Relaxed crystal structures

V48Ga15BC16 (Pmm2), relaxed in r2SCAN:
{"group": "Pmm2", "cell": {"a": 11.929, "b": 7.888, "c": 10.087}, "sites": [["B", "1a", 0, 0, 0.7441], ["Ga", "2e", 0.2629, 0, 0.7471], ["Ga", "1c", 0.5, 0, 0.7452], ["Ga", "2e", 0.1235, 0, 0.243], ["Ga", "2e", 0.371, 0, 0.2458], ["Ga", "1b", 0, 0.5, 0.2573], ["Ga", "2f", 0.2434, 0.5, 0.2564], ["Ga", "1d", 0.5, 0.5, 0.2531], ["Ga", "2f", 0.1216, 0.5, 0.7512], ["Ga", "2f", 0.3785, 0.5, 0.755], ["V", "1a", 0, 0, 0.0372], ["V", "2e", 0.2485, 0, 0.0363], ["V", "1c", 0.5, 0, 0.0456], ["V", "2e", 0.12, 0, 0.5704], ["V", "2e", 0.3755, 0, 0.5349], ["V", "1b", 0, 0.5, 0.9565], ["V", "2f", 0.2486, 0.5, 0.9546], ["V", "1d", 0.5, 0.5, 0.9658], ["V", "2f", 0.1226, 0.5, 0.4697], ["V", "2f", 0.3733, 0.5, 0.4556], ["V", "2g", 0, 0.2062, 0.3768], ["V", "4i", 0.2468, 0.2068, 0.3737], ["V", "2h", 0.5, 0.2054, 0.3687], ["V", "4i", 0.1209, 0.1876, 0.8617], ["V", "4i", 0.3766, 0.2118, 0.8746], ["V", "2g", 0, 0.2689, 0.6403], ["V", "4i", 0.2512, 0.2944, 0.6307], ["V", "2h", 0.5, 0.2924, 0.6245], ["V", "4i", 0.1238, 0.2923, 0.1231], ["V", "4i", 0.3723, 0.2943, 0.1303], ["C", "2g", 0, 0.2489, -0.0067], ["C", "4i", 0.2481, 0.2503, -0.0035], ["C", "2h", 0.5, 0.2499, 0.0049], ["C", "4i", 0.1242, 0.2457, 0.5052], ["C", "4i", 0.3742, 0.2507, 0.4985]]}

TiV47Ga15BC16 (Pmm2), no spin, relaxed in r2SCAN:
{"group": "Pmm2", "cell": {"a": 11.903, "b": 7.918, "c": 10.098}, "sites": [["B", "1a", 0, 0, 0.7418], ["Ga", "2e", 0.2632, 0, 0.7469], ["Ga", "1c", 0.5, 0, 0.7455], ["Ga", "2e", 0.1245, 0, 0.2458], ["Ga", "2e", 0.3712, 0, 0.2464], ["Ga", "1b", 0, 0.5, 0.2567], ["Ga", "2f", 0.2438, 0.5, 0.256], ["Ga", "1d", 0.5, 0.5, 0.2531], ["Ga", "2f", 0.1236, 0.5, 0.7479], ["Ga", "2f", 0.3783, 0.5, 0.7546], ["V", "1a", 0, 0, 0.0422], ["V", "2e", 0.2484, 0, 0.0364], ["V", "1c", 0.5, 0, 0.045], ["V", "2e", 0.1206, 0, 0.5689], ["V", "2e", 0.3759, 0, 0.5342], ["Ti", "1b", 0, 0.5, 0.9559], ["V", "2f", 0.2482, 0.5, 0.9545], ["V", "1d", 0.5, 0.5, 0.9656], ["V", "2f", 0.1228, 0.5, 0.4696], ["V", "2f", 0.3735, 0.5, 0.4565], ["V", "2g", 0, 0.2073, 0.377], ["V", "4i", 0.2471, 0.2086, 0.3736], ["V", "2h", 0.5, 0.2069, 0.3685], ["V", "4i", 0.1207, 0.1859, 0.8624], ["V", "4i", 0.3765, 0.2126, 0.8745], ["V", "2g", 0, 0.2683, 0.6409], ["V", "4i", 0.2519, 0.2925, 0.6305], ["V", "2h", 0.5, 0.2913, 0.6251], ["V", "4i", 0.1243, 0.2878, 0.1257], ["V", "4i", 0.3725, 0.2931, 0.1306], ["C", "2g", 0, 0.2437, -0.0047], ["C", "4i", 0.2481, 0.2505, -0.0032], ["C", "2h", 0.5, 0.2499, 0.0048], ["C", "4i", 0.1243, 0.2461, 0.5054], ["C", "4i", 0.3745, 0.2507, 0.4985]]}

V47CrGa15BC16 (Pm), relaxed in r2SCAN:
{"group": "Pm", "cell": {"a": 11.91, "b": 7.884, "c": 10.106, "beta": 89.99}, "sites": [["B", "1a", -0.0002, 0, 0.7461], ["Cr", "1a", 0.1201, 0, 0.5742], ["V", "1a", 0.8813, 0, 0.5703], ["Ga", "1a", 0.2631, 0, 0.7481], ["Ga", "1a", 0.7373, 0, 0.7467], ["Ga", "1a", 0.5, 0, 0.7449], ["Ga", "1a", 0.1231, 0, 0.2411], ["Ga", "1a", 0.8767, 0, 0.2423], ["Ga", "1a", 0.3711, 0, 0.2457], ["Ga", "1a", 0.6289, 0, 0.2458], ["Ga", "1b", 0.0003, 0.5, 0.2578], ["Ga", "1b", 0.243, 0.5, 0.2564], ["Ga", "1b", 0.7568, 0.5, 0.2567], ["Ga", "1b", 0.4998, 0.5, 0.2534], ["Ga", "1b", 0.1218, 0.5, 0.7514], ["Ga", "1b", 0.8783, 0.5, 0.7512], ["Ga", "1b", 0.3781, 0.5, 0.7549], ["Ga", "1b", 0.6215, 0.5, 0.755], ["V", "1a", -0.0002, 0, 0.0356], ["V", "1a", 0.2487, 0, 0.0361], ["V", "1a", 0.7513, 0, 0.0362], ["V", "1a", 0.5001, 0, 0.0454], ["V", "1a", 0.3746, 0, 0.5352], ["V", "1a", 0.6244, 0, 0.5347], ["V", "1b", 0, 0.5, 0.9562], ["V", "1b", 0.2485, 0.5, 0.9552], ["V", "1b", 0.7514, 0.5, 0.9548], ["V", "1b", 0.4999, 0.5, 0.9657], ["V", "1b", 0.1227, 0.5, 0.4716], ["V", "1b", 0.8782, 0.5, 0.4698], ["V", "1b", 0.3723, 0.5, 0.4553], ["V", "1b", 0.6267, 0.5, 0.4553], ["V", "2c", 0.0004, 0.2053, 0.3773], ["V", "2c", 0.2463, 0.2061, 0.3738], ["V", "2c", 0.7534, 0.2065, 0.374], ["V", "2c", 0.4998, 0.2055, 0.3691], ["V", "2c", 0.1211, 0.1882, 0.8619], ["V", "2c", 0.8788, 0.1882, 0.8618], ["V", "2c", 0.3767, 0.2122, 0.8746], ["V", "2c", 0.6234, 0.2118, 0.8747], ["V", "2c", 0.0001, 0.2684, 0.6404], ["V", "2c", 0.2509, 0.2926, 0.6309], ["V", "2c", 0.749, 0.2942, 0.6305], ["V", "2c", 0.4998, 0.2924, 0.6245], ["V", "2c", 0.1237, 0.2925, 0.1229], ["V", "2c", 0.8762, 0.2923, 0.1231], ["V", "2c", 0.3725, 0.2939, 0.1302], ["V", "2c", 0.6276, 0.2945, 0.1302], ["C", "2c", 0, 0.2493, 0.9933], ["C", "2c", 0.2482, 0.2504, 0.9966], ["C", "2c", 0.7519, 0.2504, 0.9967], ["C", "2c", 0.5, 0.25, 0.005], ["C", "2c", 0.1242, 0.2424, 0.5057], ["C", "2c", 0.876, 0.2456, 0.5053], ["C", "2c", 0.3739, 0.2506, 0.4985], ["C", "2c", 0.6258, 0.2508, 0.4986]]}

V48Ga15BC16 (Fmm2), relaxed in r2SCAN:
{"group": "Fmm2", "cell": {"a": 11.94, "b": 15.787, "c": 20.13}, "sites": [["B", "4a", 0, 0, 0.371], ["Ga", "8d", 0.2621, 0, 0.3735], ["Ga", "4a", 0, 0, 0.8731], ["Ga", "8d", 0.1247, 0, 0.1221], ["Ga", "8d", 0.372, 0, 0.1225], ["Ga", "8c", 0, 0.2496, 0.1273], ["Ga", "8b", 0.25, 0.25, 0.128], ["Ga", "16e", 0.1221, 0.247, 0.3765], ["V", "4a", 0, 0, 0.5228], ["V", "8d", 0.2502, 0, 0.518], ["V", "4a", 0, 0, 0.019], ["V", "8d", 0.1203, 0, 0.2839], ["V", "8d", 0.3762, 0, 0.2681], ["V", "8c", 0, 0.2483, 0.4805], ["V", "8b", 0.25, 0.25, 0.4776], ["V", "16e", 0.1242, 0.2486, 0.2314], ["V", "8c", 0, 0.1028, 0.188], ["V", "16e", 0.2481, 0.1033, 0.1868], ["V", "8c", 0, 0.1033, 0.6846], ["V", "16e", 0.1205, 0.0927, 0.4319], ["V", "16e", 0.3765, 0.1073, 0.4356], ["V", "8c", 0, 0.1348, 0.3195], ["V", "16e", 0.2523, 0.1473, 0.3151], ["V", "8c", 0, 0.146, 0.8133], ["V", "16e", 0.1254, 0.1473, 0.562], ["V", "16e", 0.3739, 0.1455, 0.5646], ["C", "8c", 0, 0.1225, 0.4979], ["C", "16e", 0.2492, 0.1251, 0.4981], ["C", "8c", 0, 0.1266, 0.001], ["C", "16e", 0.125, 0.1228, 0.2524], ["C", "16e", 0.3751, 0.1255, 0.2493]]}

V48Ga15BC16 (Amm2), no spin, relaxed in r2SCAN:
{"group": "Amm2", "cell": {"a": 7.89, "b": 11.936, "c": 20.148}, "sites": [["B", "2a", 0, 0, 0.3709], ["Ga", "4d", 0, 0.2609, 0.3733], ["Ga", "2a", 0, 0, 0.8726], ["Ga", "4d", 0, 0.1244, 0.1224], ["Ga", "4d", 0, 0.3716, 0.1225], ["Ga", "2b", 0.5, 0, 0.1287], ["Ga", "4e", 0.5, 0.2487, 0.128], ["Ga", "2b", 0.5, 0, 0.626], ["Ga", "4e", 0.5, 0.1208, 0.376], ["Ga", "4e", 0.5, 0.378, 0.3769], ["V", "2a", 0, 0, 0.5226], ["V", "4d", 0, 0.2503, 0.5183], ["V", "2a", 0, 0, 0.0199], ["V", "4d", 0, 0.12, 0.2836], ["V", "4d", 0, 0.3756, 0.2681], ["V", "2b", 0.5, 0, 0.4797], ["V", "4e", 0.5, 0.2492, 0.4771], ["V", "2b", 0.5, 0, 0.9813], ["V", "4e", 0.5, 0.1234, 0.2335], ["V", "4e", 0.5, 0.3745, 0.2289], ["V", "4c", 0.2065, 0, 0.1883], ["V", "8f", 0.207, 0.2476, 0.1869], ["V", "4c", 0.2058, 0, 0.6842], ["V", "8f", 0.1873, 0.1201, 0.4317], ["V", "8f", 0.2119, 0.3759, 0.436], ["V", "4c", 0.2687, 0, 0.3201], ["V", "8f", 0.2949, 0.2509, 0.3154], ["V", "4c", 0.292, 0, 0.8126], ["V", "8f", 0.2941, 0.1257, 0.5622], ["V", "8f", 0.2917, 0.3743, 0.5645], ["C", "4c", 0.2479, 0, 0.498], ["C", "8f", 0.2503, 0.249, 0.4982], ["C", "4c", 0.2503, 0, 0.0009], ["C", "8f", 0.2465, 0.1244, 0.2525], ["C", "8f", 0.2505, 0.3744, 0.2494]]}

V48Ga15BC15O (P1), relaxed in r2SCAN:
{"group": "P1", "cell": {"a": 11.929, "b": 7.881, "c": 10.084, "alpha": 89.91, "beta": 89.99, "gamma": 89.98}, "sites": [["B", "1a", -0.0006, -0.0004, 0.7426], ["O", "1a", 0.2485, 0.2518, 0.9978], ["Ga", "1a", 0.2639, -0.0003, 0.746], ["Ga", "1a", 0.7372, 0, 0.7467], ["Ga", "1a", 0.4996, 0.0005, 0.745], ["Ga", "1a", 0.1241, 0, 0.2426], ["Ga", "1a", 0.8762, 0, 0.2431], ["Ga", "1a", 0.3701, 0.0005, 0.2455], ["Ga", "1a", 0.6292, 0, 0.2457], ["Ga", "1a", 0, 0.4998, 0.2573], ["Ga", "1a", 0.2432, 0.5011, 0.2571], ["Ga", "1a", 0.7568, 0.4998, 0.2566], ["Ga", "1a", 0.5003, 0.5004, 0.2533], ["Ga", "1a", 0.1222, 0.4994, 0.7517], ["Ga", "1a", 0.8782, 0.4996, 0.7515], ["Ga", "1a", 0.3779, 0.499, 0.7556], ["Ga", "1a", 0.6216, 0.4998, 0.7553], ["V", "1a", 0, -0.0001, 0.0377], ["V", "1a", 0.2484, 0.0003, 0.034], ["V", "1a", 0.7515, 0.0001, 0.0362], ["V", "1a", 0.4996, -0.0003, 0.0461], ["V", "1a", 0.1203, -0.0004, 0.5699], ["V", "1a", 0.8798, -0.0001, 0.5692], ["V", "1a", 0.3758, -0.0004, 0.5332], ["V", "1a", 0.6241, -0.0002, 0.5349], ["V", "1a", 0.0003, 0.5003, 0.9565], ["V", "1a", 0.2487, 0.5012, 0.9563], ["V", "1a", 0.7513, 0.5, 0.9548], ["V", "1a", 0.4999, 0.5006, 0.9659], ["V", "1a", 0.1227, 0.5, 0.4702], ["V", "1a", 0.8776, 0.4999, 0.4698], ["V", "1a", 0.3734, 0.4998, 0.4556], ["V", "1a", 0.6265, 0.4999, 0.4556], ["V", "1a", 0.0001, 0.206, 0.3764], ["V", "1a", 0.0001, 0.7936, 0.3765], ["V", "1a", 0.2465, 0.2076, 0.3734], ["V", "1a", 0.7531, 0.2062, 0.374], ["V", "1a", 0.2467, 0.7928, 0.3739], ["V", "1a", 0.7532, 0.7934, 0.3738], ["V", "1a", 0.4999, 0.2049, 0.3679], ["V", "1a", 0.4998, 0.7953, 0.3682], ["V", "1a", 0.1183, 0.1835, 0.8587], ["V", "1a", 0.8788, 0.1877, 0.8618], ["V", "1a", 0.1208, 0.8131, 0.8609], ["V", "1a", 0.8788, 0.8117, 0.8617], ["V", "1a", 0.3773, 0.2108, 0.8759], ["V", "1a", 0.6232, 0.2115, 0.8744], ["V", "1a", 0.3766, 0.7873, 0.8741], ["V", "1a", 0.6233, 0.7885, 0.8743], ["V", "1a", 0.0003, 0.2687, 0.641], ["V", "1a", -0.0001, 0.7304, 0.6405], ["V", "1a", 0.2512, 0.2932, 0.6308], ["V", "1a", 0.7488, 0.2946, 0.6306], ["V", "1a", 0.2512, 0.7059, 0.6311], ["V", "1a", 0.7487, 0.7052, 0.6308], ["V", "1a", 0.4998, 0.2923, 0.6254], ["V", "1a", 0.4998, 0.7072, 0.6254], ["V", "1a", 0.1233, 0.2929, 0.1239], ["V", "1a", 0.8767, 0.2918, 0.123], ["V", "1a", 0.1239, 0.7083, 0.123], ["V", "1a", 0.8762, 0.708, 0.1233], ["V", "1a", 0.3733, 0.2963, 0.1308], ["V", "1a", 0.6276, 0.2946, 0.1304], ["V", "1a", 0.3722, 0.7065, 0.1309], ["V", "1a", 0.6278, 0.7054, 0.1302], ["C", "1a", 0.0001, 0.249, 0.9927], ["C", "1a", 0, 0.7514, 0.9932], ["C", "1a", 0.7518, 0.2505, 0.9966], ["C", "1a", 0.2481, 0.7504, 0.9963], ["C", "1a", 0.7519, 0.7498, 0.9965], ["C", "1a", 0.5008, 0.25, 0.0053], ["C", "1a", 0.4999, 0.7503, 0.005], ["C", "1a", 0.124, 0.2457, 0.5052], ["C", "1a", 0.8758, 0.2458, 0.5052], ["C", "1a", 0.1241, 0.754, 0.5054], ["C", "1a", 0.8758, 0.754, 0.5052], ["C", "1a", 0.3743, 0.2506, 0.4984], ["C", "1a", 0.6255, 0.2507, 0.4985], ["C", "1a", 0.3743, 0.7486, 0.4986], ["C", "1a", 0.6255, 0.7491, 0.4986]]}

V48Ga15BC15N (P1), relaxed in r2SCAN:
{"group": "P1", "cell": {"a": 11.917, "b": 7.88, "c": 10.092, "alpha": 89.95, "beta": 90, "gamma": 89.99}, "sites": [["B", "1a", 0.0002, 0.0002, 0.7439], ["N", "1a", 0.2481, 0.2506, 0.9969], ["Ga", "1a", 0.2638, -0.0004, 0.7462], ["Ga", "1a", 0.7371, 0.0002, 0.7472], ["Ga", "1a", 0.4992, 0.0008, 0.7454], ["Ga", "1a", 0.1237, 0.0002, 0.2426], ["Ga", "1a", 0.8766, 0.0001, 0.2429], ["Ga", "1a", 0.3706, 0.0003, 0.2458], ["Ga", "1a", 0.6291, 0, 0.2458], ["Ga", "1a", 0.0007, 0.4993, 0.2572], ["Ga", "1a", 0.2431, 0.5003, 0.257], ["Ga", "1a", 0.7568, 0.4997, 0.2564], ["Ga", "1a", 0.4997, 0.4996, 0.2528], ["Ga", "1a", 0.1221, 0.5, 0.7515], ["Ga", "1a", 0.8783, 0.4999, 0.7513], ["Ga", "1a", 0.3783, 0.4995, 0.7554], ["Ga", "1a", 0.6214, 0.4999, 0.7552], ["V", "1a", 0.0001, -0.0001, 0.037], ["V", "1a", 0.2486, 0.0021, 0.0352], ["V", "1a", 0.7514, 0.0001, 0.0365], ["V", "1a", 0.4997, -0.0002, 0.046], ["V", "1a", 0.1204, -0.0001, 0.5703], ["V", "1a", 0.88, 0, 0.5703], ["V", "1a", 0.3758, -0.0002, 0.5335], ["V", "1a", 0.6242, -0.0001, 0.5353], ["V", "1a", 0.0001, 0.5001, 0.9563], ["V", "1a", 0.2485, 0.4978, 0.9557], ["V", "1a", 0.7513, 0.4999, 0.9546], ["V", "1a", 0.4999, 0.5001, 0.9661], ["V", "1a", 0.1227, 0.5002, 0.4705], ["V", "1a", 0.8777, 0.5, 0.4695], ["V", "1a", 0.3733, 0.5, 0.4555], ["V", "1a", 0.6266, 0.5001, 0.4551], ["V", "1a", 0.0001, 0.2061, 0.377], ["V", "1a", 0.0001, 0.7934, 0.3766], ["V", "1a", 0.2467, 0.2074, 0.3736], ["V", "1a", 0.7532, 0.2065, 0.3739], ["V", "1a", 0.2467, 0.7927, 0.3737], ["V", "1a", 0.7533, 0.7931, 0.3737], ["V", "1a", 0.5, 0.2053, 0.3685], ["V", "1a", 0.5, 0.7943, 0.3683], ["V", "1a", 0.1215, 0.1869, 0.8618], ["V", "1a", 0.8793, 0.1879, 0.8617], ["V", "1a", 0.1214, 0.8126, 0.8617], ["V", "1a", 0.8791, 0.8118, 0.8617], ["V", "1a", 0.3752, 0.2125, 0.8766], ["V", "1a", 0.623, 0.2118, 0.8746], ["V", "1a", 0.3765, 0.7873, 0.8747], ["V", "1a", 0.6232, 0.7883, 0.8744], ["V", "1a", 0.0002, 0.269, 0.6407], ["V", "1a", 0.0001, 0.7309, 0.6405], ["V", "1a", 0.2513, 0.2935, 0.6309], ["V", "1a", 0.7489, 0.2944, 0.6307], ["V", "1a", 0.2514, 0.7061, 0.6309], ["V", "1a", 0.7488, 0.7058, 0.6308], ["V", "1a", 0.5, 0.2924, 0.6246], ["V", "1a", 0.5, 0.708, 0.625], ["V", "1a", 0.125, 0.2916, 0.1216], ["V", "1a", 0.8767, 0.2919, 0.1229], ["V", "1a", 0.124, 0.708, 0.1229], ["V", "1a", 0.8764, 0.708, 0.1233], ["V", "1a", 0.3716, 0.2943, 0.1293], ["V", "1a", 0.6275, 0.2943, 0.1303], ["V", "1a", 0.372, 0.7063, 0.1305], ["V", "1a", 0.6277, 0.7057, 0.1304], ["C", "1a", 0.0003, 0.249, 0.993], ["C", "1a", 0.0001, 0.7511, 0.9933], ["C", "1a", 0.7519, 0.2504, 0.9965], ["C", "1a", 0.2482, 0.7497, 0.9965], ["C", "1a", 0.7519, 0.7496, 0.9966], ["C", "1a", 0.5001, 0.2498, 0.0051], ["C", "1a", 0.4999, 0.7501, 0.0051], ["C", "1a", 0.1243, 0.2457, 0.5054], ["C", "1a", 0.8759, 0.2458, 0.5053], ["C", "1a", 0.1243, 0.7544, 0.5053], ["C", "1a", 0.8758, 0.7543, 0.5052], ["C", "1a", 0.3742, 0.2508, 0.4984], ["C", "1a", 0.6258, 0.2508, 0.4985], ["C", "1a", 0.3743, 0.7489, 0.4984], ["C", "1a", 0.6257, 0.7492, 0.4985]]}

V36Ga11BC12 (Pmm2), no spin, relaxed in r2SCAN:
{"group": "Pmm2", "cell": {"a": 8.965, "b": 7.872, "c": 10.045}, "sites": [["B", "1a", 0, 0, 0.743], ["Ga", "2e", 0.3485, 0, 0.7468], ["Ga", "2e", 0.1655, 0, 0.2442], ["Ga", "1c", 0.5, 0, 0.2458], ["Ga", "1b", 0, 0.5, 0.257], ["Ga", "2f", 0.3274, 0.5, 0.2556], ["Ga", "2f", 0.162, 0.5, 0.7517], ["Ga", "1d", 0.5, 0.5, 0.7544], ["V", "1a", 0, 0, 0.0398], ["V", "2e", 0.3331, 0, 0.0393], ["V", "2e", 0.1599, 0, 0.5684], ["V", "1c", 0.5, 0, 0.5327], ["V", "1b", 0, 0.5, 0.9574], ["V", "2f", 0.3305, 0.5, 0.9565], ["V", "2f", 0.1643, 0.5, 0.4674], ["V", "1d", 0.5, 0.5, 0.4549], ["V", "2g", 0, 0.2057, 0.3757], ["V", "4i", 0.3309, 0.2058, 0.3725], ["V", "4i", 0.1609, 0.1875, 0.8627], ["V", "2h", 0.5, 0.2147, 0.8745], ["V", "2g", 0, 0.2696, 0.6398], ["V", "4i", 0.334, 0.2946, 0.6296], ["V", "4i", 0.1654, 0.2929, 0.125], ["V", "2h", 0.5, 0.2959, 0.13], ["C", "2g", 0, 0.2486, 0.9948], ["C", "4i", 0.3309, 0.2503, 0.9984], ["C", "4i", 0.1658, 0.246, 0.5037], ["C", "2h", 0.5, 0.2514, 0.5002]]}

V42Ga13BC14 (Amm2), no spin, relaxed in r2SCAN:
{"group": "Amm2", "cell": {"a": 7.884, "b": 20.879, "c": 10.072}, "sites": [["B", "2a", 0, 0, 0.7419], ["Ga", "4d", 0, 0.1494, 0.7467], ["Ga", "4d", 0, 0.0715, 0.2441], ["Ga", "4d", 0, 0.2127, 0.2455], ["Ga", "2b", 0.5, 0, 0.2564], ["Ga", "4e", 0.5, 0.1402, 0.2566], ["Ga", "4e", 0.5, 0.0687, 0.7514], ["Ga", "4e", 0.5, 0.2162, 0.7534], ["V", "2a", 0, 0, 0.0405], ["V", "4d", 0, 0.1421, 0.0359], ["V", "4d", 0, 0.0686, 0.5683], ["V", "4d", 0, 0.2153, 0.5382], ["V", "2b", 0.5, 0, 0.9583], ["V", "4e", 0.5, 0.1423, 0.9529], ["V", "4e", 0.5, 0.07, 0.4685], ["V", "4e", 0.5, 0.213, 0.4598], ["V", "4c", 0.2063, 0, 0.3757], ["V", "8f", 0.2071, 0.1417, 0.3745], ["V", "8f", 0.1872, 0.0688, 0.862], ["V", "8f", 0.2111, 0.2152, 0.8716], ["V", "4c", 0.2686, 0, 0.6397], ["V", "8f", 0.2948, 0.1431, 0.6319], ["V", "8f", 0.2926, 0.0712, 0.1235], ["V", "8f", 0.2937, 0.2128, 0.1273], ["C", "4c", 0.2483, 0, 0.9943], ["C", "8f", 0.2503, 0.1418, 0.995], ["C", "8f", 0.2461, 0.0711, 0.5047], ["C", "8f", 0.2507, 0.2139, 0.502]]}

TiV47Ga15BC16 (Pm), relaxed in r2SCAN:
{"group": "Pm", "cell": {"a": 11.934, "b": 7.908, "c": 10.088, "beta": 89.98}, "sites": [["B", "1a", -0.0002, 0, 0.7455], ["Ti", "1b", 0.1212, 0.5, 0.4671], ["V", "1a", 0.1198, 0, 0.5738], ["V", "1a", 0.8796, 0, 0.571], ["Ga", "1a", 0.2633, 0, 0.7489], ["Ga", "1a", 0.7371, 0, 0.7478], ["Ga", "1a", 0.4999, 0, 0.7462], ["Ga", "1a", 0.1236, 0, 0.2418], ["Ga", "1a", 0.8752, 0, 0.2424], ["Ga", "1a", 0.3723, 0, 0.2455], ["Ga", "1a", 0.6289, 0, 0.2456], ["Ga", "1b", 0.9968, 0.5, 0.2545], ["Ga", "1b", 0.2462, 0.5, 0.2538], ["Ga", "1b", 0.7559, 0.5, 0.2559], ["Ga", "1b", 0.5002, 0.5, 0.2531], ["Ga", "1b", 0.122, 0.5, 0.7516], ["Ga", "1b", 0.8792, 0.5, 0.7505], ["Ga", "1b", 0.3778, 0.5, 0.7542], ["Ga", "1b", 0.6214, 0.5, 0.7543], ["V", "1a", -0.0005, 0, 0.0378], ["V", "1a", 0.2491, 0, 0.037], ["V", "1a", 0.751, 0, 0.0351], ["V", "1a", 0.5004, 0, 0.0443], ["V", "1a", 0.3759, 0, 0.5357], ["V", "1a", 0.6245, 0, 0.5355], ["V", "1b", 0, 0.5, 0.9578], ["V", "1b", 0.2488, 0.5, 0.956], ["V", "1b", 0.7513, 0.5, 0.9541], ["V", "1b", 0.5, 0.5, 0.9654], ["V", "1b", 0.8766, 0.5, 0.4691], ["V", "1b", 0.3732, 0.5, 0.4561], ["V", "1b", 0.6267, 0.5, 0.4566], ["V", "2c", -0.0004, 0.2028, 0.377], ["V", "2c", 0.2471, 0.2038, 0.3742], ["V", "2c", 0.7529, 0.2072, 0.3738], ["V", "2c", 0.5003, 0.2057, 0.3692], ["V", "2c", 0.1209, 0.1873, 0.8628], ["V", "2c", 0.8792, 0.1877, 0.8617], ["V", "2c", 0.3764, 0.2134, 0.8744], ["V", "2c", 0.6234, 0.2129, 0.8738], ["V", "2c", 0.9997, 0.2665, 0.6411], ["V", "2c", 0.2515, 0.2905, 0.6315], ["V", "2c", 0.7489, 0.2938, 0.6309], ["V", "2c", 0.5, 0.2915, 0.6248], ["V", "2c", 0.1237, 0.2928, 0.1242], ["V", "2c", 0.8752, 0.2914, 0.1224], ["V", "2c", 0.3733, 0.2932, 0.1299], ["V", "2c", 0.6276, 0.2939, 0.1298], ["C", "2c", -0.0001, 0.2487, 0.994], ["C", "2c", 0.2482, 0.2502, 0.9972], ["C", "2c", 0.7516, 0.2504, 0.9958], ["C", "2c", 0.5002, 0.25, 0.0043], ["C", "2c", 0.1242, 0.241, 0.5058], ["C", "2c", 0.8756, 0.2457, 0.5052], ["C", "2c", 0.3743, 0.2505, 0.4985], ["C", "2c", 0.6258, 0.2505, 0.4988]]}

TiV47Ga15BC16 (P1), relaxed in r2SCAN:
{"group": "P1", "cell": {"a": 11.941, "b": 7.89, "c": 10.108, "alpha": 89.98, "beta": 89.97, "gamma": 90.02}, "sites": [["B", "1a", 0.9981, 0.9989, 0.7386], ["Ti", "1a", 0.1214, 0.1885, 0.8605], ["Ga", "1a", 0.2646, 0.9983, 0.7446], ["Ga", "1a", 0.7383, 0.0003, 0.7468], ["Ga", "1a", 0.4994, 0.0001, 0.7452], ["Ga", "1a", 0.1242, -0.0004, 0.2444], ["Ga", "1a", 0.8742, -0.0007, 0.2445], ["Ga", "1a", 0.3729, -0.0004, 0.2467], ["Ga", "1a", 0.629, -0.0001, 0.2462], ["Ga", "1a", -0.0007, 0.5006, 0.2569], ["Ga", "1a", 0.2441, 0.5003, 0.2561], ["Ga", "1a", 0.7552, 0.5012, 0.2568], ["Ga", "1a", 0.5012, 0.501, 0.2535], ["Ga", "1a", 0.1216, 0.502, 0.7507], ["Ga", "1a", 0.8791, 0.4996, 0.752], ["Ga", "1a", 0.3774, 0.4991, 0.756], ["Ga", "1a", 0.6214, 0.4997, 0.7551], ["V", "1a", -0.0011, 0, 0.0431], ["V", "1a", 0.2502, -0.0004, 0.0401], ["V", "1a", 0.7509, 0, 0.0363], ["V", "1a", 0.5008, -0.0002, 0.0452], ["V", "1a", 0.12, -0.0001, 0.5686], ["V", "1a", 0.8788, -0.0006, 0.5667], ["V", "1a", 0.3762, -0.0005, 0.5333], ["V", "1a", 0.6244, -0.0003, 0.5365], ["V", "1a", -0.0005, 0.5006, 0.9591], ["V", "1a", 0.249, 0.5005, 0.9575], ["V", "1a", 0.7511, 0.5004, 0.9543], ["V", "1a", 0.5003, 0.5002, 0.9655], ["V", "1a", 0.1224, 0.5, 0.4679], ["V", "1a", 0.8768, 0.5, 0.4686], ["V", "1a", 0.3738, 0.4997, 0.4547], ["V", "1a", 0.6264, 0.4997, 0.4573], ["V", "1a", -0.0003, 0.2055, 0.3754], ["V", "1a", -0.0003, 0.7944, 0.3764], ["V", "1a", 0.2474, 0.2062, 0.3732], ["V", "1a", 0.7523, 0.2078, 0.374], ["V", "1a", 0.2475, 0.7931, 0.3734], ["V", "1a", 0.7523, 0.7927, 0.3748], ["V", "1a", 0.5007, 0.2065, 0.3692], ["V", "1a", 0.5007, 0.7939, 0.3697], ["V", "1a", 0.8791, 0.1878, 0.8635], ["V", "1a", 0.1211, 0.8093, 0.8621], ["V", "1a", 0.8801, 0.8133, 0.862], ["V", "1a", 0.3768, 0.2104, 0.8766], ["V", "1a", 0.6237, 0.2111, 0.8744], ["V", "1a", 0.3766, 0.7883, 0.875], ["V", "1a", 0.6237, 0.7887, 0.8738], ["V", "1a", 0.9988, 0.2701, 0.6371], ["V", "1a", -0.0002, 0.7309, 0.6391], ["V", "1a", 0.2514, 0.2954, 0.6283], ["V", "1a", 0.7488, 0.2947, 0.6305], ["V", "1a", 0.2512, 0.7055, 0.6292], ["V", "1a", 0.7489, 0.7051, 0.631], ["V", "1a", 0.4997, 0.2923, 0.6246], ["V", "1a", 0.4996, 0.7071, 0.625], ["V", "1a", 0.1237, 0.2926, 0.1248], ["V", "1a", 0.8744, 0.2925, 0.1253], ["V", "1a", 0.1239, 0.7079, 0.1236], ["V", "1a", 0.8757, 0.7074, 0.1229], ["V", "1a", 0.3739, 0.2948, 0.1318], ["V", "1a", 0.6276, 0.294, 0.1303], ["V", "1a", 0.3729, 0.7054, 0.1302], ["V", "1a", 0.6276, 0.7067, 0.1295], ["C", "1a", 0.9977, 0.2491, 0.9973], ["C", "1a", 0.0002, 0.7528, 0.994], ["C", "1a", 0.2502, 0.2507, 1], ["C", "1a", 0.7514, 0.2508, 0.9969], ["C", "1a", 0.2481, 0.7506, 0.9969], ["C", "1a", 0.752, 0.7501, 0.9959], ["C", "1a", 0.5006, 0.2502, 0.0051], ["C", "1a", 0.5003, 0.7502, 0.0044], ["C", "1a", 0.1241, 0.2459, 0.5038], ["C", "1a", 0.8753, 0.2459, 0.5042], ["C", "1a", 0.1242, 0.754, 0.5043], ["C", "1a", 0.8756, 0.7533, 0.505], ["C", "1a", 0.3746, 0.2506, 0.4981], ["C", "1a", 0.6257, 0.2502, 0.4992], ["C", "1a", 0.3745, 0.7485, 0.4983], ["C", "1a", 0.6257, 0.749, 0.4997]]}
